Relaxed structures from a DFT study of In on Mo's site at the ⟨100⟩ edge dislocation in Mo (Im-3m)

They can include metastable forms and reference structures, such as a clean host or a free molecule. Learned potentials proposed many of the starting structures, and made any amorphous part.

The defect in the dipole's cell (InMo587), relaxed in PBEsol with the first 384 atoms held:
588
Lattice="33.1361 0 0 0.0801 30.9729 2.2131 0 0 8.8525" pbc="T T T"
Mo 2.434 0.115 2.214
Mo 5.752 0.269 2.214
Mo 12.323 0.321 2.215
Mo 9.05 0.395 2.215
Mo 0.67 2.172 2.214
Mo 3.99 2.324 2.214
Mo 14.122 2.3 2.215
Mo 7.349 2.524 2.214
Mo 10.694 2.629 2.215
Mo 15.973 4.303 2.215
Mo 32.056 4.253 2.214
Mo 2.166 4.386 2.214
Mo 5.458 4.538 2.214
Mo 12.685 4.525 2.216
Mo 8.857 4.796 2.215
Mo 24.039 6.228 2.215
Mo 20.884 6.273 2.215
Mo 27.196 6.273 2.215
Mo 17.724 6.394 2.215
Mo 30.359 6.372 2.214
Mo 0.39 6.494 2.215
Mo 3.573 6.622 2.215
Mo 11.289 6.626 2.218
Mo 14.548 6.554 2.215
Mo 6.757 6.777 2.215
Mo 19.416 8.543 2.215
Mo 22.511 8.459 2.215
Mo 25.614 8.457 2.215
Mo 28.721 8.528 2.214
Mo 31.82 8.642 2.214
Mo 16.344 8.687 2.215
Mo 1.76 8.773 2.214
Mo 13.34 8.846 2.216
Mo 4.787 8.926 2.214
Mo 7.712 9.121 2.216
Mo 10.466 9.086 2.216
Mo 21.018 10.728 2.215
Mo 24.078 10.677 2.214
Mo 27.144 10.715 2.214
Mo 30.202 10.817 2.214
Mo 17.98 10.856 2.215
Mo 0.104 10.951 2.214
Mo 14.979 11.032 2.215
Mo 3.113 11.105 2.214
Mo 12.019 11.245 2.215
Mo 6.087 11.284 2.215
Mo 9.059 11.44 2.216
Mo 22.566 12.93 2.214
Mo 25.606 12.921 2.214
Mo 19.54 13.039 2.215
Mo 28.644 13.005 2.214
Mo 31.664 13.139 2.214
Mo 16.539 13.212 2.215
Mo 1.531 13.295 2.214
Mo 13.554 13.409 2.215
Mo 4.524 13.46 2.214
Mo 7.526 13.598 2.215
Mo 10.556 13.59 2.215
Mo 24.084 15.144 2.214
Mo 21.055 15.217 2.214
Mo 27.115 15.193 2.214
Mo 30.127 15.33 2.214
Mo 18.055 15.391 2.215
Mo 33.128 15.487 2.214
Mo 2.993 15.645 2.214
Mo 15.066 15.583 2.214
Mo 6.005 15.781 2.215
Mo 9.036 15.83 2.215
Mo 12.066 15.757 2.214
Mo 31.589 17.68 2.214
Mo 1.456 17.835 2.215
Mo 16.581 17.763 2.214
Mo 13.58 17.935 2.214
Mo 4.477 17.969 2.215
Mo 10.555 18.044 2.214
Mo 7.514 18.054 2.215
Mo 2.918 20.157 2.215
Mo 12.102 20.246 2.214
Mo 5.977 20.26 2.215
Mo 9.043 20.297 2.214
Mo 1.3 22.333 2.214
Mo 4.4 22.446 2.214
Mo 13.705 22.431 2.213
Mo 7.506 22.517 2.214
Mo 10.61 22.515 2.213
Mo 2.761 24.602 2.214
Mo 5.925 24.702 2.214
Mo 9.081 24.747 2.214
Mo 12.236 24.702 2.214
Mo 4.29 26.847 2.214
Mo 7.504 26.938 2.214
Mo 10.705 26.945 2.214
Mo 2.599 28.945 2.214
Mo 5.874 29.08 2.214
Mo 12.366 29.101 2.214
Mo 9.124 29.161 2.214
Mo 0.778 0.038 4.427
Mo 4.091 0.192 4.427
Mo 13.983 0.196 4.428
Mo 7.407 0.346 4.428
Mo 10.68 0.395 4.428
Mo 2.322 2.247 4.427
Mo 15.801 2.174 4.428
Mo 5.661 2.414 4.427
Mo 12.339 2.514 4.428
Mo 9 2.595 4.428
Mo 17.583 4.215 4.428
Mo 30.44 4.188 4.428
Mo 0.538 4.319 4.428
Mo 14.342 4.405 4.428
Mo 3.791 4.456 4.427
Mo 7.144 4.661 4.428
Mo 10.455 4.899 4.429
Mo 22.459 6.238 4.428
Mo 25.615 6.241 4.428
Mo 19.301 6.326 4.428
Mo 28.774 6.317 4.427
Mo 31.938 6.432 4.428
Mo 16.128 6.475 4.428
Mo 1.97 6.557 4.427
Mo 12.932 6.615 4.43
Mo 5.148 6.69 4.428
Mo 8.415 6.878 4.427
Mo 24.06 8.447 4.428
Mo 20.96 8.493 4.428
Mo 27.167 8.486 4.428
Mo 17.872 8.609 4.428
Mo 30.271 8.582 4.427
Mo 0.225 8.705 4.427
Mo 3.281 8.844 4.428
Mo 14.824 8.769 4.429
Mo 11.86 8.926 4.429
Mo 6.259 9.002 4.428
Mo 9.098 9.301 4.43
Mo 22.546 10.692 4.428
Mo 25.611 10.685 4.427
Mo 19.496 10.786 4.428
Mo 28.675 10.76 4.427
Mo 16.474 10.94 4.428
Mo 31.725 10.88 4.427
Mo 1.613 11.026 4.427
Mo 13.495 11.123 4.428
Mo 4.602 11.191 4.428
Mo 7.555 11.398 4.428
Mo 10.557 11.389 4.429
Mo 24.086 12.912 4.427
Mo 21.05 12.973 4.428
Mo 27.127 12.953 4.427
Mo 18.036 13.118 4.428
Mo 30.156 13.068 4.427
Mo 0.031 13.216 4.427
Mo 15.046 13.31 4.428
Mo 3.028 13.378 4.427
Mo 6.022 13.54 4.428
Mo 12.062 13.508 4.428
Mo 9.043 13.622 4.428
Mo 22.567 15.163 4.427
Mo 25.603 15.153 4.427
Mo 19.554 15.298 4.428
Mo 28.623 15.259 4.427
Mo 31.628 15.407 4.428
Mo 16.56 15.487 4.427
Mo 1.492 15.567 4.427
Mo 4.498 15.715 4.428
Mo 13.567 15.676 4.427
Mo 7.518 15.821 4.428
Mo 10.553 15.811 4.428
Mo 33.089 17.759 4.428
Mo 2.965 17.906 4.428
Mo 15.084 17.856 4.427
Mo 5.994 18.022 4.428
Mo 12.071 18.002 4.427
Mo 9.035 18.062 4.428
Mo 1.396 20.094 4.428
Mo 4.446 20.214 4.428
Mo 13.624 20.189 4.427
Mo 7.51 20.289 4.427
Mo 10.575 20.283 4.427
Mo 2.85 22.392 4.428
Mo 5.954 22.488 4.427
Mo 9.06 22.527 4.427
Mo 12.161 22.481 4.427
Mo 4.346 24.657 4.427
Mo 7.506 24.734 4.427
Mo 10.661 24.736 4.427
Mo 2.68 26.786 4.427
Mo 5.898 26.898 4.427
Mo 12.31 26.905 4.427
Mo 9.107 26.956 4.427
Mo 4.24 29.016 4.427
Mo 7.503 29.132 4.427
Mo 10.745 29.151 4.428
Mo 2.434 0.115 6.641
Mo 5.753 0.269 6.64
Mo 12.323 0.321 6.641
Mo 9.05 0.395 6.641
Mo 0.67 2.172 6.641
Mo 3.99 2.324 6.64
Mo 14.122 2.3 6.641
Mo 7.349 2.524 6.641
Mo 10.694 2.629 6.641
Mo 15.973 4.303 6.641
Mo 32.056 4.253 6.641
Mo 2.166 4.386 6.641
Mo 5.458 4.538 6.64
Mo 12.685 4.525 6.642
Mo 8.857 4.797 6.641
Mo 24.039 6.228 6.641
Mo 20.884 6.273 6.641
Mo 27.196 6.273 6.641
Mo 17.724 6.394 6.641
Mo 30.359 6.372 6.64
Mo 0.39 6.494 6.641
Mo 3.573 6.622 6.641
Mo 11.289 6.626 6.643
Mo 14.548 6.554 6.642
Mo 6.757 6.777 6.641
Mo 19.416 8.543 6.641
Mo 22.511 8.459 6.641
Mo 25.614 8.457 6.641
Mo 28.721 8.528 6.641
Mo 31.82 8.642 6.64
Mo 16.344 8.687 6.642
Mo 1.76 8.773 6.64
Mo 13.34 8.846 6.643
Mo 4.787 8.926 6.641
Mo 7.712 9.121 6.642
Mo 10.466 9.086 6.643
Mo 21.018 10.728 6.641
Mo 24.078 10.677 6.641
Mo 27.144 10.715 6.64
Mo 30.202 10.817 6.64
Mo 17.98 10.856 6.641
Mo 0.104 10.951 6.64
Mo 14.979 11.032 6.641
Mo 3.113 11.105 6.64
Mo 12.019 11.245 6.641
Mo 6.087 11.284 6.641
Mo 9.059 11.44 6.642
Mo 22.566 12.93 6.641
Mo 25.606 12.921 6.64
Mo 19.54 13.039 6.641
Mo 28.644 13.005 6.64
Mo 31.664 13.139 6.64
Mo 16.539 13.212 6.641
Mo 1.531 13.295 6.64
Mo 13.554 13.409 6.641
Mo 4.524 13.46 6.64
Mo 7.526 13.598 6.641
Mo 10.556 13.59 6.641
Mo 24.084 15.144 6.64
Mo 21.055 15.217 6.64
Mo 27.115 15.193 6.64
Mo 30.127 15.33 6.64
Mo 18.055 15.391 6.641
Mo 33.128 15.487 6.64
Mo 2.993 15.645 6.641
Mo 15.066 15.583 6.64
Mo 6.005 15.781 6.641
Mo 9.036 15.83 6.641
Mo 12.066 15.757 6.641
Mo 31.589 17.68 6.641
Mo 1.456 17.835 6.641
Mo 16.581 17.763 6.64
Mo 13.58 17.935 6.64
Mo 4.477 17.969 6.641
Mo 10.555 18.044 6.64
Mo 7.514 18.054 6.641
Mo 2.918 20.157 6.641
Mo 12.102 20.246 6.64
Mo 5.977 20.26 6.641
Mo 9.043 20.297 6.64
Mo 1.3 22.333 6.641
Mo 4.4 22.446 6.641
Mo 13.705 22.431 6.64
Mo 7.506 22.517 6.64
Mo 10.61 22.515 6.64
Mo 2.761 24.602 6.641
Mo 5.925 24.702 6.64
Mo 9.081 24.747 6.64
Mo 12.236 24.702 6.64
Mo 4.29 26.847 6.64
Mo 7.504 26.938 6.64
Mo 10.705 26.945 6.64
Mo 2.599 28.945 6.64
Mo 5.874 29.08 6.64
Mo 12.366 29.101 6.641
Mo 9.124 29.161 6.64
Mo 0.778 0.038 8.854
Mo 4.091 0.192 8.854
Mo 13.983 0.196 8.854
Mo 7.407 0.346 8.854
Mo 10.68 0.395 8.855
Mo 2.322 2.247 8.854
Mo 15.801 2.174 8.855
Mo 5.661 2.414 8.854
Mo 12.339 2.514 8.855
Mo 9 2.595 8.855
Mo 17.583 4.215 8.854
Mo 30.44 4.188 8.854
Mo 0.538 4.319 8.854
Mo 14.341 4.405 8.855
Mo 3.791 4.456 8.854
Mo 7.144 4.661 8.855
Mo 10.456 4.897 8.856
Mo 22.459 6.238 8.855
Mo 25.615 6.241 8.855
Mo 19.301 6.326 8.855
Mo 28.774 6.317 8.854
Mo 31.938 6.432 8.855
Mo 16.128 6.475 8.855
Mo 1.97 6.557 8.854
Mo 12.932 6.615 8.857
Mo 5.148 6.69 8.855
Mo 8.415 6.878 8.854
Mo 24.06 8.447 8.855
Mo 20.96 8.493 8.855
Mo 27.167 8.486 8.854
Mo 17.872 8.609 8.855
Mo 30.271 8.582 8.854
Mo 0.225 8.705 8.854
Mo 3.281 8.844 8.854
Mo 14.824 8.769 8.856
Mo 11.86 8.926 8.856
Mo 6.259 9.002 8.855
Mo 9.098 9.301 8.856
Mo 22.546 10.692 8.854
Mo 25.611 10.685 8.854
Mo 19.496 10.786 8.855
Mo 28.675 10.76 8.854
Mo 16.474 10.94 8.855
Mo 31.725 10.88 8.854
Mo 1.613 11.026 8.854
Mo 13.495 11.123 8.855
Mo 4.602 11.192 8.854
Mo 7.555 11.398 8.854
Mo 10.557 11.389 8.855
Mo 24.086 12.912 8.854
Mo 21.05 12.973 8.854
Mo 27.127 12.953 8.854
Mo 18.036 13.118 8.855
Mo 30.156 13.068 8.854
Mo 0.031 13.216 8.854
Mo 15.046 13.31 8.855
Mo 3.028 13.378 8.854
Mo 6.022 13.54 8.855
Mo 12.062 13.508 8.855
Mo 9.043 13.622 8.855
Mo 22.567 15.163 8.854
Mo 25.603 15.153 8.854
Mo 19.554 15.298 8.854
Mo 28.623 15.259 8.854
Mo 31.628 15.407 8.854
Mo 16.56 15.487 8.854
Mo 1.492 15.567 8.854
Mo 4.498 15.715 8.855
Mo 13.567 15.676 8.854
Mo 7.518 15.821 8.855
Mo 10.553 15.811 8.854
Mo 33.089 17.759 8.855
Mo 2.965 17.906 8.854
Mo 15.084 17.856 8.854
Mo 5.994 18.022 8.855
Mo 12.071 18.002 8.854
Mo 9.035 18.062 8.854
Mo 1.396 20.094 8.855
Mo 4.446 20.214 8.854
Mo 13.624 20.189 8.854
Mo 7.51 20.289 8.854
Mo 10.575 20.283 8.854
Mo 2.85 22.392 8.854
Mo 5.954 22.488 8.854
Mo 9.06 22.527 8.854
Mo 12.161 22.481 8.854
Mo 4.346 24.657 8.854
Mo 7.506 24.734 8.854
Mo 10.661 24.736 8.853
Mo 2.68 26.786 8.854
Mo 5.898 26.898 8.854
Mo 12.31 26.905 8.854
Mo 9.107 26.956 8.854
Mo 4.24 29.016 8.854
Mo 7.503 29.132 8.854
Mo 10.745 29.151 8.854
Mo 15.671 0.064 2.215
Mo 24.003 1.8 2.216
Mo 20.759 1.89 2.211
Mo 27.242 1.879 2.215
Mo 30.517 2.029 2.215
Mo 17.469 2.07 2.216
Mo 22.422 4.029 2.214
Mo 25.619 4.028 2.213
Mo 19.207 4.141 2.216
Mo 28.828 4.126 2.216
Mo 22.57 17.385 2.214
Mo 25.595 17.385 2.214
Mo 28.594 17.519 2.215
Mo 19.567 17.555 2.214
Mo 24.067 19.555 2.213
Mo 21.099 19.704 2.214
Mo 27.03 19.711 2.214
Mo 18.136 19.926 2.214
Mo 30.007 19.865 2.215
Mo 33.018 20.021 2.215
Mo 15.135 20.114 2.214
Mo 22.639 21.854 2.213
Mo 25.406 21.91 2.213
Mo 19.762 22.098 2.212
Mo 28.34 22.055 2.214
Mo 31.364 22.197 2.215
Mo 16.763 22.279 2.213
Mo 21.698 24.228 2.213
Mo 26.439 24.208 2.215
Mo 29.587 24.341 2.215
Mo 18.53 24.398 2.213
Mo 32.744 24.477 2.214
Mo 15.384 24.58 2.213
In 24.079 26.011 2.211
Mo 20.408 26.434 2.213
Mo 27.75 26.442 2.215
Mo 30.973 26.587 2.215
Mo 1.071 26.721 2.214
Mo 17.154 26.667 2.214
Mo 13.915 26.842 2.214
Mo 22.315 28.429 2.214
Mo 25.816 28.436 2.214
Mo 18.978 28.687 2.213
Mo 29.169 28.656 2.215
Mo 32.461 28.807 2.215
Mo 15.649 28.912 2.214
Mo 24.073 30.551 2.214
Mo 20.777 30.693 2.214
Mo 27.367 30.688 2.215
Mo 17.436 30.923 2.214
Mo 30.687 30.866 2.214
Mo 22.386 1.825 4.427
Mo 25.616 1.821 4.427
Mo 19.117 1.975 4.427
Mo 28.875 1.953 4.428
Mo 32.159 2.101 4.428
Mo 24.019 4.015 4.428
Mo 20.816 4.073 4.428
Mo 27.219 4.068 4.428
Mo 24.082 17.359 4.427
Mo 27.096 17.441 4.426
Mo 21.063 17.46 4.426
Mo 30.091 17.596 4.429
Mo 18.074 17.655 4.428
Mo 22.576 19.588 4.426
Mo 25.564 19.604 4.425
Mo 19.622 19.829 4.426
Mo 28.518 19.787 4.426
Mo 31.508 19.946 4.428
Mo 16.642 20.027 4.427
Mo 24.028 21.735 4.425
Mo 21.247 21.988 4.435
Mo 26.867 21.99 4.429
Mo 29.846 22.124 4.427
Mo 18.28 22.183 4.428
Mo 32.9 22.266 4.428
Mo 15.239 22.363 4.427
Mo 20.136 24.298 4.419
Mo 28.012 24.285 4.428
Mo 31.168 24.413 4.43
Mo 1.189 24.54 4.427
Mo 16.981 24.495 4.427
Mo 13.815 24.649 4.427
Mo 22.146 26.23 4.445
Mo 29.381 26.518 4.426
Mo 18.793 26.559 4.427
Mo 32.602 26.656 4.428
Mo 15.532 26.761 4.428
Mo 24.06 28.288 4.406
Mo 20.679 28.539 4.429
Mo 27.498 28.555 4.436
Mo 30.818 28.733 4.428
Mo 17.319 28.803 4.428
Mo 0.966 28.876 4.428
Mo 14.002 29.014 4.428
Mo 22.438 30.592 4.429
Mo 25.704 30.584 4.438
Mo 19.118 30.805 4.429
Mo 29.025 30.779 4.429
Mo 32.346 30.941 4.428
Mo 24.704 24.194 4.54
Mo 26.103 26.337 4.459
Mo 15.671 0.065 6.641
Mo 24.003 1.8 6.639
Mo 20.759 1.89 6.643
Mo 27.242 1.879 6.641
Mo 30.517 2.029 6.64
Mo 17.469 2.07 6.64
Mo 22.422 4.029 6.642
Mo 25.619 4.028 6.642
Mo 19.207 4.142 6.64
Mo 28.828 4.126 6.639
Mo 22.571 17.385 6.64
Mo 25.595 17.385 6.64
Mo 28.593 17.517 6.641
Mo 19.567 17.556 6.64
Mo 24.071 19.553 6.64
Mo 21.099 19.701 6.64
Mo 27.033 19.702 6.64
Mo 18.136 19.928 6.64
Mo 30.007 19.868 6.641
Mo 33.017 20.021 6.641
Mo 15.136 20.115 6.64
Mo 22.659 21.847 6.639
Mo 25.417 21.903 6.64
Mo 19.769 22.098 6.639
Mo 28.343 22.052 6.64
Mo 31.366 22.196 6.641
Mo 16.764 22.281 6.639
Mo 21.769 24.202 6.637
Mo 26.371 24.239 6.64
Mo 29.578 24.345 6.641
Mo 18.553 24.408 6.64
Mo 32.743 24.478 6.64
Mo 15.39 24.581 6.64
Mo 23.812 26.013 6.641
Mo 20.464 26.424 6.639
Mo 27.747 26.443 6.641
Mo 30.976 26.589 6.641
Mo 1.072 26.721 6.64
Mo 17.159 26.667 6.64
Mo 13.917 26.842 6.64
Mo 22.374 28.408 6.64
Mo 25.69 28.368 6.641
Mo 19.001 28.678 6.639
Mo 29.16 28.654 6.641
Mo 32.46 28.807 6.641
Mo 15.652 28.91 6.641
Mo 24.066 30.533 6.64
Mo 20.786 30.694 6.64
Mo 27.349 30.679 6.641
Mo 17.437 30.917 6.64
Mo 30.687 30.863 6.641
Mo 24.705 24.195 8.732
Mo 21.247 21.988 8.844
Mo 22.144 26.229 8.832
Mo 26.106 26.337 8.824
Mo 27.5 28.555 8.847
Mo 25.704 30.585 8.843
Mo 22.386 1.823 8.853
Mo 25.617 1.814 8.854
Mo 19.113 1.979 8.853
Mo 28.879 1.957 8.854
Mo 32.161 2.101 8.854
Mo 24.019 4.013 8.854
Mo 20.816 4.075 8.854
Mo 27.22 4.069 8.854
Mo 24.082 17.36 8.854
Mo 27.096 17.441 8.854
Mo 21.063 17.46 8.854
Mo 30.091 17.596 8.853
Mo 18.074 17.654 8.853
Mo 22.576 19.589 8.854
Mo 25.564 19.604 8.855
Mo 19.622 19.828 8.853
Mo 28.518 19.787 8.855
Mo 31.508 19.946 8.854
Mo 16.642 20.028 8.853
Mo 24.028 21.736 8.853
Mo 26.867 21.989 8.851
Mo 29.846 22.124 8.854
Mo 18.28 22.183 8.85
Mo 32.9 22.266 8.854
Mo 15.239 22.363 8.852
Mo 20.136 24.298 8.857
Mo 28.012 24.285 8.853
Mo 31.168 24.413 8.852
Mo 1.189 24.54 8.853
Mo 16.98 24.495 8.852
Mo 13.815 24.649 8.853
Mo 29.381 26.518 8.856
Mo 18.792 26.559 8.852
Mo 32.602 26.656 8.853
Mo 15.532 26.761 8.852
Mo 24.061 28.288 8.874
Mo 20.679 28.539 8.851
Mo 30.818 28.733 8.854
Mo 17.319 28.803 8.853
Mo 0.966 28.876 8.853
Mo 14.002 29.014 8.854
Mo 22.439 30.592 8.852
Mo 19.119 30.805 8.851
Mo 29.026 30.779 8.853
Mo 32.346 30.941 8.854
